Relaxed crystal structures

Li4Pd2SnSi (P-4m2), relaxed in r2SCAN:
{"group": "P-4m2", "cell": {"a": 4.239, "c": 6.391}, "sites": [["Si", "1a", 0, 0, 0], ["Sn", "1c", 0.5, 0.5, 0.5], ["Li", "1b", 0.5, 0.5, 0], ["Li", "1d", 0, 0, 0.5], ["Pd", "2g", 0, 0.5, 0.2197], ["Li", "2g", 0, 0.5, 0.7751]]}

Li4Pt2SnSi (P-4m2), relaxed in r2SCAN:
{"group": "P-4m2", "cell": {"a": 4.217, "c": 6.353}, "sites": [["Si", "1a", 0, 0, 0], ["Sn", "1c", 0.5, 0.5, 0.5], ["Li", "1b", 0.5, 0.5, 0], ["Li", "1d", 0, 0, 0.5], ["Pt", "2g", 0, 0.5, 0.2186], ["Li", "2g", 0, 0.5, 0.777]]}

Li4Pd2PbSi (P-4m2), relaxed in r2SCAN:
{"group": "P-4m2", "cell": {"a": 4.253, "c": 6.567}, "sites": [["Si", "1a", 0, 0, 0], ["Pb", "1c", 0.5, 0.5, 0.5], ["Li", "1b", 0.5, 0.5, 0], ["Li", "1d", 0, 0, 0.5], ["Pd", "2g", 0, 0.5, 0.2072], ["Li", "2g", 0, 0.5, 0.7795]]}

Li4Pt2PbSi (P-4m2), relaxed in r2SCAN:
{"group": "P-4m2", "cell": {"a": 4.182, "c": 6.706}, "sites": [["Si", "1a", 0, 0, 0], ["Pb", "1c", 0.5, 0.5, 0.5], ["Li", "1b", 0.5, 0.5, 0], ["Li", "1d", 0, 0, 0.5], ["Pt", "2g", 0, 0.5, 0.2039], ["Li", "2g", 0, 0.5, 0.7831]]}
